Relaxed structures from a DFT study of C substituting for Si at the Σ3 (111)[1-10] symmetric tilt grain boundary in fluorite NiSi2

They can include metastable forms and reference structures, such as a clean host or a free molecule. Learned potentials proposed many of the starting structures, and made any amorphous part.

A periodic cell (CNi70Si139), relaxed in r2SCAN with the first 14 atoms held:
210
Lattice="9.5214 -3.2983 0 7.6171 6.5966 0 0 0 32.7343" pbc="T T T"
Si 1.904 0 1.201
Si 5.713 0 1.201
Si 9.521 0 1.201
Si 3.809 3.298 1.201
Si 7.617 3.298 1.201
Si 11.426 3.298 1.201
Si 15.234 3.298 1.201
Si 1.904 0 31.534
Si 5.713 0 31.534
Si 9.521 0 31.534
Si 3.809 3.298 31.534
Si 7.617 3.298 31.534
Si 11.426 3.298 31.534
Si 15.234 3.298 31.534
Ni 3.808 -1.099 2.092
Ni 7.617 -1.097 2.092
Ni 11.426 -1.098 2.092
Ni 5.714 2.2 2.092
Ni 9.521 2.2 2.092
Ni 13.33 2.2 2.093
Ni 7.616 5.499 2.092
Si 9.521 -2.196 2.673
Si 3.809 1.101 2.672
Si 7.617 1.101 2.676
Si 11.425 1.102 2.674
Si 5.713 4.399 2.674
Si 9.521 4.399 2.672
Si 13.331 4.4 2.673
Si 3.805 -1.107 4.327
Si 7.614 -1.103 4.327
Si 11.427 -1.104 4.327
Si 5.712 2.194 4.327
Si 9.518 2.193 4.327
Si 13.328 2.194 4.327
Si 7.613 5.496 4.327
Ni 9.521 -2.198 5.136
Ni 3.811 1.092 5.135
Ni 7.615 1.095 5.142
Ni 11.424 1.095 5.136
Ni 5.711 4.393 5.136
Ni 9.515 4.392 5.135
Ni 13.328 4.393 5.136
Si 1.902 -0.005 5.856
Si 5.713 -0.007 5.868
Si 9.52 -0.001 5.869
Si 3.806 3.292 5.859
Si 7.612 3.293 5.868
Si 11.422 3.295 5.859
Si 15.234 3.295 5.859
Si 9.52 -2.199 7.444
Si 3.812 1.086 7.444
Si 11.423 1.094 7.445
Si 5.708 4.389 7.445
Si 9.511 4.388 7.444
Si 13.328 4.388 7.445
Si 7.615 1.091 7.452
Ni 1.903 -0.008 8.207
Ni 5.718 -0.015 8.233
Ni 9.522 0.002 8.233
Ni 3.805 3.285 8.214
Ni 7.606 3.288 8.232
Ni 11.419 3.295 8.214
Ni 15.238 3.292 8.213
Si 3.804 -1.105 8.99
Si 7.626 -1.111 9.002
Si 11.424 -1.112 8.991
Si 5.704 2.185 9.002
Si 9.519 2.201 9.002
Si 13.329 2.191 8.969
Si 7.62 5.491 8.99
Si 1.903 -0.011 10.56
Si 5.724 -0.023 10.585
Si 9.524 0.005 10.586
Si 3.8 3.279 10.566
Si 7.599 3.282 10.585
Si 11.42 3.297 10.566
Si 15.243 3.286 10.565
Ni 3.803 -1.104 11.303
Ni 7.645 -1.124 11.325
Ni 11.419 -1.118 11.303
Ni 5.684 2.168 11.325
Ni 9.516 2.22 11.326
Ni 13.328 2.188 11.27
Ni 7.622 5.485 11.301
Si 7.615 1.088 12.088
Si 11.423 1.09 12.071
Si 5.708 4.384 12.069
Si 13.331 4.385 12.07
Si 9.542 -2.227 12.155
Si 3.782 1.077 12.155
Si 9.522 4.414 12.155
Si 3.824 -1.12 13.743
Si 11.418 -1.101 13.744
Si 13.326 2.182 13.711
Si 7.599 5.466 13.74
Si 7.697 -1.146 13.788
Si 5.644 2.126 13.787
Si 9.503 2.269 13.789
Ni 7.615 1.084 14.308
Ni 11.404 1.118 14.291
Ni 5.687 4.347 14.29
Ni 13.368 4.38 14.291
Ni 9.639 -2.29 14.423
Ni 3.684 1.017 14.423
Ni 9.522 4.525 14.423
C 1.911 0.001 15.176
Si 5.718 -0.037 15.178
Si 9.534 0.003 15.177
Si 13.298 0.005 15.178
Si 15.231 3.247 15.178
Si 7.591 3.291 15.177
Si 11.455 3.3 15.178
Si 1.907 -0.008 17.116
Si 5.718 -0.022 17.551
Si 9.527 -0.004 17.551
Si 13.317 -0.002 17.552
Si 7.604 3.286 17.55
Si 11.441 3.292 17.552
Si 15.231 3.268 17.552
Ni 9.552 -2.232 18.334
Ni 3.778 1.069 18.334
Ni 9.521 4.42 18.332
Ni 7.617 1.085 18.422
Ni 11.419 1.094 18.426
Ni 5.707 4.374 18.427
Ni 13.341 4.384 18.426
Si 3.796 -1.104 18.953
Si 7.645 -1.125 18.976
Si 11.424 -1.13 18.953
Si 5.69 2.166 18.976
Si 9.517 2.215 18.974
Si 13.329 2.185 19.014
Si 7.63 5.49 18.954
Si 9.54 -2.218 20.588
Si 3.792 1.082 20.588
Si 7.618 1.092 20.648
Si 9.523 4.41 20.587
Si 11.426 1.09 20.651
Si 5.717 4.39 20.652
Si 13.331 4.392 20.652
Ni 3.808 -1.106 21.433
Ni 7.635 -1.115 21.426
Ni 11.426 -1.109 21.433
Ni 5.699 2.18 21.427
Ni 9.521 2.209 21.425
Ni 7.621 5.489 21.434
Ni 13.331 2.191 21.454
Si 1.906 -0.008 22.156
Si 5.717 -0.015 22.154
Si 9.527 -0.001 22.154
Si 3.806 3.285 22.165
Si 7.611 3.291 22.154
Si 11.424 3.297 22.164
Si 15.242 3.29 22.165
Si 3.806 -1.105 23.743
Si 7.622 -1.108 23.741
Si 11.425 -1.108 23.743
Si 5.707 2.189 23.741
Si 9.521 2.198 23.74
Si 7.619 5.492 23.743
Si 13.33 2.192 23.757
Ni 1.903 -0.007 24.518
Ni 5.715 -0.011 24.511
Ni 9.522 -0.001 24.51
Ni 3.806 3.289 24.521
Ni 7.61 3.29 24.51
Ni 11.422 3.294 24.521
Ni 15.236 3.292 24.521
Si 9.521 -2.202 25.286
Si 3.808 1.089 25.287
Si 7.615 1.092 25.286
Si 11.424 1.094 25.29
Si 5.71 4.391 25.29
Si 9.515 4.391 25.287
Si 13.328 4.39 25.29
Si 1.901 -0.005 26.876
Si 5.711 -0.007 26.871
Si 9.519 -0.003 26.87
Si 3.804 3.292 26.876
Si 7.612 3.293 26.87
Si 11.422 3.294 26.876
Si 15.232 3.293 26.875
Ni 9.519 -2.201 27.596
Ni 3.808 1.092 27.597
Ni 7.614 1.094 27.596
Ni 11.423 1.095 27.6
Ni 5.709 4.392 27.599
Ni 9.515 4.392 27.597
Ni 13.327 4.392 27.6
Si 3.804 -1.106 28.407
Si 7.614 -1.104 28.407
Si 11.425 -1.105 28.407
Si 5.71 2.193 28.407
Si 9.517 2.194 28.407
Si 13.327 2.193 28.408
Si 7.613 5.494 28.407
Si 9.521 -2.197 30.062
Si 3.808 1.101 30.062
Si 7.617 1.101 30.06
Si 11.425 1.101 30.062
Si 5.713 4.399 30.061
Si 9.521 4.399 30.063
Si 13.33 4.4 30.062
Ni 3.808 -1.098 30.642
Ni 7.617 -1.097 30.642
Ni 11.426 -1.098 30.641
Ni 5.713 2.2 30.642
Ni 9.521 2.2 30.642
Ni 13.33 2.2 30.642
Ni 7.617 5.499 30.641

A periodic cell (CNi70Si139), relaxed in r2SCAN with the first 14 atoms held:
210
Lattice="9.5214 -3.2983 0 7.6171 6.5966 0 0 0 32.7343" pbc="T T T"
Si 1.904 0 1.201
Si 5.713 0 1.201
Si 9.521 0 1.201
Si 3.809 3.298 1.201
Si 7.617 3.298 1.201
Si 11.426 3.298 1.201
Si 15.234 3.298 1.201
Si 1.904 0 31.534
Si 5.713 0 31.534
Si 9.521 0 31.534
Si 3.809 3.298 31.534
Si 7.617 3.298 31.534
Si 11.426 3.298 31.534
Si 15.234 3.298 31.534
Ni 3.809 -1.097 2.082
Ni 7.616 -1.098 2.081
Ni 11.426 -1.097 2.081
Ni 5.711 2.201 2.079
Ni 9.521 2.199 2.08
Ni 13.328 2.202 2.08
Ni 7.618 5.498 2.076
Si 9.521 -2.197 2.654
Si 3.808 1.101 2.659
Si 7.615 1.101 2.655
Si 11.426 1.101 2.658
Si 5.712 4.402 2.652
Si 9.521 4.399 2.654
Si 13.329 4.401 2.661
Si 3.808 -1.099 4.312
Si 7.615 -1.096 4.311
Si 11.428 -1.095 4.311
Si 5.708 2.203 4.31
Si 9.522 2.198 4.311
Si 13.328 2.205 4.311
Si 7.619 5.503 4.307
Ni 9.525 -2.192 5.105
Ni 3.806 1.1 5.117
Ni 7.611 1.105 5.105
Ni 11.43 1.101 5.116
Ni 5.714 4.407 5.098
Ni 9.521 4.396 5.106
Ni 13.33 4.403 5.118
Si 1.902 -0.002 5.832
Si 5.712 0.005 5.842
Si 9.517 0.007 5.826
Si 3.816 3.302 5.832
Si 7.612 3.304 5.831
Si 11.425 3.303 5.835
Si 15.238 3.305 5.83
Si 9.526 -2.187 7.411
Si 3.805 1.1 7.423
Si 7.606 1.11 7.414
Si 11.432 1.1 7.422
Si 5.717 4.414 7.407
Si 9.519 4.393 7.414
Si 13.329 4.406 7.424
Ni 1.897 -0.011 8.18
Ni 5.709 0.008 8.197
Ni 9.511 0.016 8.165
Ni 3.831 3.303 8.177
Ni 7.606 3.308 8.181
Ni 11.426 3.298 8.186
Ni 15.244 3.317 8.175
Si 11.426 -1.09 8.911
Si 9.514 2.209 8.947
Si 13.343 2.208 8.942
Si 3.807 -1.1 8.959
Si 7.62 -1.084 8.963
Si 5.717 2.202 8.986
Si 7.607 5.501 8.968
Si 1.896 0.002 10.542
Si 9.527 0.017 10.533
Si 3.815 3.3 10.543
Si 7.6 3.3 10.533
Si 11.433 3.282 10.543
Si 15.253 3.325 10.529
Si 5.701 0.006 10.554
Ni 11.426 -1.091 11.154
Ni 9.508 2.224 11.239
Ni 13.356 2.216 11.23
Ni 3.811 -1.108 11.258
Ni 7.622 -1.087 11.267
Ni 5.727 2.18 11.313
Ni 7.584 5.491 11.28
Si 9.514 4.411 12.047
Si 13.346 4.408 12.042
Si 9.573 -2.156 12.079
Si 3.75 1.131 12.079
Si 7.653 1.097 12.075
Si 11.43 1.078 12.063
Si 5.677 4.385 12.074
Si 3.824 -1.072 13.672
Si 7.7 -1.044 13.723
Si 9.481 2.258 13.679
Si 13.36 2.273 13.663
Si 7.619 5.545 13.69
Si 5.601 2.245 13.775
Ni 9.6 -2.166 14.334
Ni 3.701 1.105 14.337
Ni 7.56 1.167 14.29
Ni 11.427 1.367 14.264
Ni 5.733 4.459 14.295
Ni 9.52 4.469 14.281
Ni 13.369 4.478 14.263
C 11.421 -1.628 14.985
Si 5.69 0.038 15.132
Si 7.618 3.341 15.146
Si 15.244 3.356 15.132
Si 12.716 -0.172 15.249
Si 11.442 3.442 15.163
Si 10.164 -0.171 15.269
Si 1.885 -0.152 15.351
Si 5.697 -0.025 17.537
Si 7.63 3.269 17.543
Si 15.249 3.273 17.538
Si 9.538 -0.045 17.574
Si 3.79 3.253 17.57
Si 11.418 3.285 17.566
Si 1.9 -0.062 17.693
Ni 7.624 1.055 18.396
Ni 5.702 4.356 18.398
Ni 13.34 4.373 18.42
Ni 9.519 -2.238 18.462
Ni 3.81 1.06 18.457
Ni 11.429 1.082 18.455
Ni 9.514 4.336 18.488
Si 3.816 -1.148 19.043
Si 7.615 -1.134 19.023
Si 11.427 -1.121 19.045
Si 9.516 2.145 19.035
Si 5.724 2.157 19.004
Si 13.336 2.173 19.007
Si 7.598 5.447 19.039
Si 7.623 1.071 20.646
Si 5.713 4.37 20.646
Si 9.518 -2.225 20.69
Si 3.817 1.071 20.686
Si 11.43 1.077 20.683
Si 9.522 4.36 20.707
Si 13.339 4.373 20.662
Ni 3.815 -1.131 21.477
Ni 7.617 -1.119 21.474
Ni 11.43 -1.125 21.476
Ni 5.724 2.175 21.458
Ni 9.52 2.16 21.485
Ni 13.339 2.175 21.463
Ni 7.612 5.467 21.475
Si 1.906 -0.028 22.2
Si 5.717 -0.022 22.199
Si 9.522 -0.03 22.208
Si 3.818 3.275 22.192
Si 7.618 3.269 22.202
Si 11.431 3.266 22.201
Si 15.235 3.276 22.2
Si 3.813 -1.121 23.784
Si 7.619 -1.116 23.782
Si 11.428 -1.119 23.784
Si 5.719 2.18 23.773
Si 9.522 2.174 23.789
Si 13.335 2.18 23.776
Si 7.615 5.476 23.783
Ni 1.904 -0.022 24.546
Ni 5.713 -0.016 24.548
Ni 3.813 3.279 24.542
Ni 11.427 3.276 24.547
Ni 15.234 3.282 24.549
Ni 9.523 -0.023 24.557
Ni 7.618 3.278 24.551
Si 9.521 -2.22 25.319
Si 3.807 1.081 25.314
Si 7.617 1.08 25.319
Si 11.428 1.078 25.316
Si 5.712 4.38 25.316
Si 9.522 4.377 25.316
Si 13.328 4.38 25.316
Si 1.902 -0.013 26.898
Si 5.711 -0.011 26.9
Si 9.52 -0.014 26.904
Si 3.807 3.286 26.897
Si 7.615 3.285 26.902
Si 11.425 3.285 26.899
Si 15.232 3.286 26.9
Ni 9.52 -2.213 27.625
Ni 3.806 1.088 27.62
Ni 7.615 1.087 27.625
Ni 11.425 1.087 27.621
Ni 5.71 4.386 27.622
Ni 9.52 4.385 27.621
Ni 13.328 4.387 27.621
Si 3.806 -1.11 28.423
Si 7.615 -1.112 28.424
Si 11.423 -1.111 28.423
Si 5.71 2.187 28.424
Si 9.52 2.187 28.423
Si 13.328 2.188 28.423
Si 7.615 5.484 28.424
Si 9.522 -2.199 30.078
Si 3.809 1.101 30.076
Si 7.617 1.1 30.079
Si 11.426 1.101 30.077
Si 5.713 4.399 30.077
Si 9.522 4.399 30.077
Si 13.33 4.399 30.076
Ni 3.809 -1.098 30.653
Ni 7.617 -1.099 30.654
Ni 11.425 -1.098 30.653
Ni 5.713 2.2 30.653
Ni 9.522 2.2 30.653
Ni 13.33 2.2 30.653
Ni 7.617 5.497 30.654

A periodic cell (CNi70Si139), relaxed in r2SCAN with the first 14 atoms held:
210
Lattice="9.5214 -3.2983 0 7.6171 6.5966 0 0 0 32.7343" pbc="T T T"
Si 1.904 0 1.201
Si 5.713 0 1.201
Si 9.521 0 1.201
Si 3.809 3.298 1.201
Si 7.617 3.298 1.201
Si 11.426 3.298 1.201
Si 15.234 3.298 1.201
Si 1.904 0 31.534
Si 5.713 0 31.534
Si 9.521 0 31.534
Si 3.809 3.298 31.534
Si 7.617 3.298 31.534
Si 11.426 3.298 31.534
Si 15.234 3.298 31.534
Ni 3.809 -1.099 2.083
Ni 7.615 -1.098 2.085
Ni 11.425 -1.099 2.085
Ni 5.71 2.202 2.078
Ni 9.52 2.198 2.076
Ni 13.329 2.201 2.083
Ni 7.619 5.499 2.076
Si 9.52 -2.198 2.658
Si 3.808 1.1 2.656
Si 7.614 1.102 2.656
Si 11.424 1.102 2.654
Si 5.714 4.401 2.655
Si 9.521 4.397 2.654
Si 13.329 4.399 2.665
Si 3.807 -1.106 4.313
Si 7.609 -1.101 4.315
Si 11.421 -1.103 4.315
Si 5.704 2.199 4.309
Si 9.516 2.192 4.306
Si 13.329 2.197 4.313
Si 7.619 5.499 4.307
Ni 9.515 -2.199 5.116
Ni 3.804 1.093 5.114
Ni 7.605 1.103 5.108
Ni 11.423 1.098 5.109
Ni 5.72 4.402 5.105
Ni 9.519 4.386 5.104
Ni 13.327 4.393 5.125
Si 1.897 -0.011 5.824
Si 5.709 -0.003 5.84
Si 9.511 0.004 5.824
Si 3.812 3.299 5.817
Si 7.615 3.298 5.841
Si 11.421 3.294 5.84
Si 15.232 3.296 5.846
Si 9.512 -2.2 7.42
Si 3.798 1.092 7.418
Si 7.599 1.103 7.416
Si 11.42 1.094 7.414
Si 5.719 4.402 7.413
Si 9.516 4.381 7.413
Si 13.324 4.391 7.431
Ni 3.819 3.303 8.15
Ni 1.891 -0.025 8.163
Ni 5.702 -0.004 8.195
Ni 9.499 0.01 8.163
Ni 7.614 3.298 8.205
Ni 11.419 3.285 8.194
Ni 15.231 3.296 8.204
Si 11.421 -1.103 8.88
Si 3.797 -1.109 8.954
Si 7.612 -1.098 8.963
Si 5.705 2.196 8.954
Si 9.516 2.195 8.973
Si 13.326 2.189 8.962
Si 7.609 5.495 8.978
Si 1.888 -0.009 10.528
Si 9.511 0.001 10.525
Si 13.318 -0.008 10.515
Si 11.418 3.277 10.55
Si 5.693 -0.003 10.55
Si 7.611 3.299 10.557
Si 15.23 3.3 10.56
Ni 11.415 -1.106 11.105
Ni 3.797 -1.112 11.256
Ni 7.608 -1.102 11.27
Ni 5.702 2.193 11.256
Ni 9.519 2.204 11.289
Ni 13.315 2.184 11.27
Ni 7.594 5.497 11.3
Si 3.751 1.117 12.041
Si 7.605 1.096 12.05
Si 13.322 4.385 12.035
Si 9.573 -2.159 12.073
Si 11.414 1.016 12.071
Si 5.692 4.383 12.066
Si 9.515 4.407 12.064
Si 3.832 -1.116 13.691
Si 7.671 -1.128 13.712
Si 9.536 2.131 13.727
Si 13.253 2.088 13.713
Si 5.69 2.207 13.691
Si 7.657 5.563 13.747
Ni 9.74 -2.032 14.329
Ni 11.356 0.792 14.322
Ni 3.776 1.103 14.282
Ni 7.568 1.092 14.279
Ni 13.355 4.332 14.263
Ni 5.708 4.414 14.3
Ni 9.545 4.376 14.3
C 11.636 -1.252 14.592
Si 5.698 -0.033 15.135
Si 11.431 3.213 15.142
Si 15.287 3.322 15.148
Si 1.95 0.066 15.224
Si 3.748 3.209 15.22
Si 7.612 3.288 15.153
Si 9.379 0.058 15.251
Si 5.709 -0.022 17.548
Si 1.914 -0.029 17.601
Si 9.517 -0.02 17.611
Si 3.82 3.275 17.597
Si 7.619 3.279 17.559
Si 11.427 3.258 17.552
Si 15.255 3.283 17.554
Ni 5.72 4.384 18.445
Ni 9.53 4.365 18.445
Ni 13.334 4.368 18.423
Ni 9.529 -2.222 18.455
Ni 3.817 1.072 18.451
Ni 7.606 1.078 18.451
Ni 11.429 1.071 18.453
Si 3.819 -1.131 19.023
Si 7.613 -1.126 19.023
Si 11.435 -1.127 19.039
Si 5.716 2.182 19.032
Si 9.52 2.172 19.031
Si 13.334 2.178 19.024
Si 7.625 5.47 19.029
Si 9.527 -2.216 20.684
Si 3.816 1.082 20.682
Si 7.618 1.085 20.682
Si 11.431 1.083 20.682
Si 5.719 4.384 20.677
Si 9.528 4.379 20.677
Si 13.335 4.379 20.663
Ni 3.816 -1.118 21.475
Ni 7.619 -1.117 21.473
Ni 11.433 -1.117 21.483
Ni 5.716 2.186 21.482
Ni 9.525 2.18 21.479
Ni 13.334 2.184 21.477
Ni 7.624 5.48 21.479
Si 1.912 -0.018 22.202
Si 5.718 -0.016 22.201
Si 9.525 -0.018 22.201
Si 3.813 3.285 22.204
Si 7.622 3.282 22.203
Si 11.431 3.282 22.201
Si 15.239 3.282 22.2
Si 3.813 -1.113 23.783
Si 7.619 -1.112 23.782
Si 11.43 -1.112 23.788
Si 5.715 2.188 23.787
Si 9.524 2.186 23.785
Si 13.333 2.187 23.784
Si 7.621 5.484 23.785
Ni 9.522 -0.013 24.549
Ni 15.237 3.286 24.549
Ni 1.908 -0.014 24.551
Ni 5.715 -0.012 24.55
Ni 3.81 3.288 24.553
Ni 7.619 3.286 24.552
Ni 11.427 3.286 24.55
Si 9.523 -2.212 25.317
Si 3.809 1.088 25.318
Si 7.617 1.087 25.319
Si 11.425 1.087 25.318
Si 5.713 4.386 25.319
Si 9.522 4.385 25.319
Si 13.331 4.385 25.317
Si 1.903 -0.009 26.902
Si 5.711 -0.009 26.901
Si 9.519 -0.009 26.901
Si 3.807 3.29 26.903
Si 7.616 3.29 26.903
Si 11.424 3.29 26.902
Si 15.233 3.29 26.901
Ni 9.521 -2.207 27.623
Ni 3.807 1.092 27.623
Ni 7.616 1.091 27.624
Ni 11.423 1.091 27.623
Ni 5.712 4.39 27.624
Ni 9.52 4.39 27.624
Ni 13.329 4.389 27.622
Si 3.807 -1.107 28.424
Si 7.615 -1.108 28.424
Si 11.424 -1.107 28.425
Si 5.711 2.191 28.425
Si 9.519 2.191 28.425
Si 13.328 2.191 28.424
Si 7.616 5.489 28.425
Si 9.522 -2.197 30.078
Si 3.809 1.101 30.078
Si 7.617 1.101 30.078
Si 11.425 1.101 30.078
Si 5.713 4.399 30.078
Si 9.522 4.399 30.078
Si 13.33 4.399 30.077
Ni 3.809 -1.098 30.654
Ni 7.617 -1.099 30.654
Ni 11.426 -1.098 30.655
Ni 5.713 2.2 30.654
Ni 9.521 2.2 30.655
Ni 13.33 2.2 30.654
Ni 7.617 5.499 30.654

A periodic cell (CNi70Si139), relaxed in r2SCAN with the first 14 atoms held:
210
Lattice="9.5214 -3.2983 0 7.6171 6.5966 0 0 0 32.7343" pbc="T T T"
Si 1.904 0 1.201
Si 5.713 0 1.201
Si 9.521 0 1.201
Si 3.809 3.298 1.201
Si 7.617 3.298 1.201
Si 11.426 3.298 1.201
Si 15.234 3.298 1.201
Si 1.904 0 31.534
Si 5.713 0 31.534
Si 9.521 0 31.534
Si 3.809 3.298 31.534
Si 7.617 3.298 31.534
Si 11.426 3.298 31.534
Si 15.234 3.298 31.534
Ni 3.806 -1.095 2.091
Ni 7.614 -1.093 2.087
Ni 11.423 -1.094 2.088
Ni 5.71 2.205 2.088
Ni 9.519 2.204 2.09
Ni 13.328 2.204 2.09
Ni 7.614 5.502 2.091
Si 9.517 -2.19 2.668
Si 3.805 1.107 2.667
Si 7.613 1.108 2.668
Si 11.422 1.108 2.667
Si 5.709 4.406 2.67
Si 9.517 4.405 2.669
Si 13.327 4.406 2.668
Si 3.787 -1.065 4.324
Si 7.594 -1.062 4.32
Si 11.405 -1.064 4.322
Si 5.693 2.238 4.321
Si 9.499 2.239 4.323
Si 13.308 2.234 4.322
Si 7.595 5.537 4.324
Ni 9.496 -2.152 5.13
Ni 3.789 1.139 5.126
Ni 7.593 1.141 5.128
Ni 11.401 1.138 5.125
Ni 5.691 4.44 5.131
Ni 9.496 4.443 5.136
Ni 13.309 4.437 5.128
Si 11.401 3.34 5.847
Si 1.879 0.05 5.853
Si 5.69 0.042 5.856
Si 9.495 0.048 5.859
Si 13.305 0.044 5.851
Si 7.591 3.341 5.858
Si 15.211 3.343 5.857
Si 9.481 -2.126 7.437
Si 3.779 1.162 7.434
Si 7.58 1.165 7.437
Si 11.389 1.161 7.433
Si 5.679 4.46 7.439
Si 9.482 4.467 7.442
Si 13.297 4.458 7.436
Ni 1.865 0.085 8.205
Ni 5.682 0.062 8.216
Ni 9.48 0.077 8.22
Ni 13.293 0.065 8.204
Ni 7.578 3.361 8.217
Ni 11.39 3.362 8.196
Ni 15.2 3.364 8.214
Si 3.763 -1.031 8.964
Si 7.584 -1.031 8.994
Si 11.385 -1.016 8.991
Si 5.671 2.267 8.984
Si 9.488 2.278 8.994
Si 13.29 2.268 8.974
Si 7.586 5.568 8.979
Si 11.375 3.389 10.549
Si 1.849 0.116 10.553
Si 5.665 0.083 10.563
Si 9.468 0.11 10.571
Si 13.278 0.097 10.555
Si 7.563 3.388 10.566
Si 15.193 3.388 10.563
Ni 3.739 -1.009 11.257
Ni 7.58 -1.016 11.321
Ni 11.367 -0.967 11.308
Ni 5.646 2.283 11.305
Ni 9.475 2.318 11.316
Ni 13.28 2.295 11.285
Ni 7.58 5.586 11.285
Si 9.497 -2.113 12.104
Si 3.725 1.189 12.082
Si 7.57 1.199 12.076
Si 11.372 1.229 12.148
Si 5.669 4.499 12.067
Si 13.259 4.501 12.076
Si 9.465 4.52 12.171
Si 3.731 -0.941 13.646
Si 5.649 2.309 13.743
Si 13.268 2.334 13.724
Si 9.441 2.38 13.741
Si 7.524 5.636 13.718
Si 7.543 -0.975 13.764
Si 11.355 -0.92 13.765
Ni 9.443 -2.06 14.334
Ni 3.748 1.245 14.313
Ni 7.563 1.224 14.299
Ni 5.634 4.496 14.285
Ni 13.245 4.531 14.306
Ni 11.338 1.35 14.397
Ni 9.4 4.567 14.472
Si 5.654 0.118 15.173
Si 9.46 0.141 15.167
Si 13.261 0.14 15.179
Si 7.497 3.411 15.18
Si 15.148 3.399 15.154
Si 11.369 3.696 15.366
C 10.025 4.801 16.342
Si 2.113 -0.236 17.331
Si 5.78 -0.142 17.545
Si 9.611 -0.141 17.53
Si 15.29 3.148 17.523
Si 3.868 3.173 17.548
Si 7.637 3.118 17.553
Si 11.549 3.096 17.634
Ni 9.685 -2.406 18.271
Ni 9.597 4.183 18.289
Ni 3.853 0.932 18.373
Ni 7.689 0.93 18.417
Ni 5.781 4.254 18.428
Ni 13.397 4.26 18.431
Ni 11.495 0.942 18.452
Si 7.741 -1.286 18.941
Si 11.506 -1.246 19.029
Si 5.769 2.033 18.983
Si 9.58 2.02 19.027
Si 7.714 5.331 18.981
Si 3.872 -1.25 19.057
Si 13.416 2.043 19.051
Si 9.615 -2.337 20.559
Si 3.85 0.978 20.63
Si 7.678 0.977 20.65
Si 9.58 4.267 20.583
Si 11.486 0.975 20.679
Si 5.775 4.279 20.66
Si 13.39 4.277 20.665
Ni 3.848 -1.221 21.44
Ni 7.708 -1.237 21.397
Ni 5.76 2.073 21.427
Ni 9.578 2.092 21.444
Ni 7.694 5.376 21.413
Ni 11.475 -1.22 21.463
Ni 13.39 2.079 21.471
Si 1.956 -0.113 22.186
Si 5.781 -0.13 22.151
Si 9.576 -0.112 22.176
Si 3.864 3.176 22.187
Si 7.666 3.182 22.167
Si 11.48 3.184 22.189
Si 15.308 3.177 22.168
Si 7.674 -1.195 23.731
Si 5.753 2.107 23.75
Si 7.669 5.408 23.74
Si 3.843 -1.192 23.755
Si 11.464 -1.194 23.767
Si 9.565 2.114 23.758
Si 13.374 2.108 23.774
Ni 1.943 -0.088 24.539
Ni 5.761 -0.097 24.498
Ni 9.558 -0.082 24.525
Ni 3.848 3.206 24.533
Ni 7.652 3.214 24.517
Ni 11.466 3.213 24.537
Ni 15.284 3.211 24.517
Si 9.559 -2.278 25.3
Si 3.852 1.009 25.294
Si 7.651 1.018 25.291
Si 11.462 1.016 25.299
Si 5.749 4.316 25.298
Si 9.555 4.313 25.301
Si 13.372 4.312 25.294
Si 1.926 -0.058 26.888
Si 5.738 -0.06 26.868
Si 9.542 -0.055 26.882
Si 3.832 3.241 26.885
Si 7.637 3.243 26.878
Si 11.448 3.243 26.887
Si 15.261 3.243 26.878
Ni 9.543 -2.249 27.608
Ni 3.836 1.041 27.601
Ni 7.634 1.048 27.6
Ni 11.446 1.046 27.606
Ni 5.734 4.347 27.606
Ni 9.539 4.342 27.609
Ni 13.355 4.344 27.602
Si 3.828 -1.152 28.41
Si 11.449 -1.15 28.41
Si 7.636 -1.147 28.413
Si 9.538 2.148 28.412
Si 5.731 2.151 28.412
Si 13.348 2.15 28.412
Si 7.635 5.45 28.414
Si 9.524 -2.204 30.07
Si 3.813 1.094 30.066
Si 7.619 1.095 30.064
Si 11.429 1.095 30.067
Si 5.717 4.392 30.066
Si 9.524 4.393 30.069
Si 13.334 4.393 30.065
Ni 3.811 -1.103 30.644
Ni 7.619 -1.101 30.646
Ni 11.429 -1.103 30.643
Ni 5.714 2.196 30.645
Ni 9.522 2.195 30.645
Ni 13.332 2.196 30.645
Ni 7.619 5.495 30.646
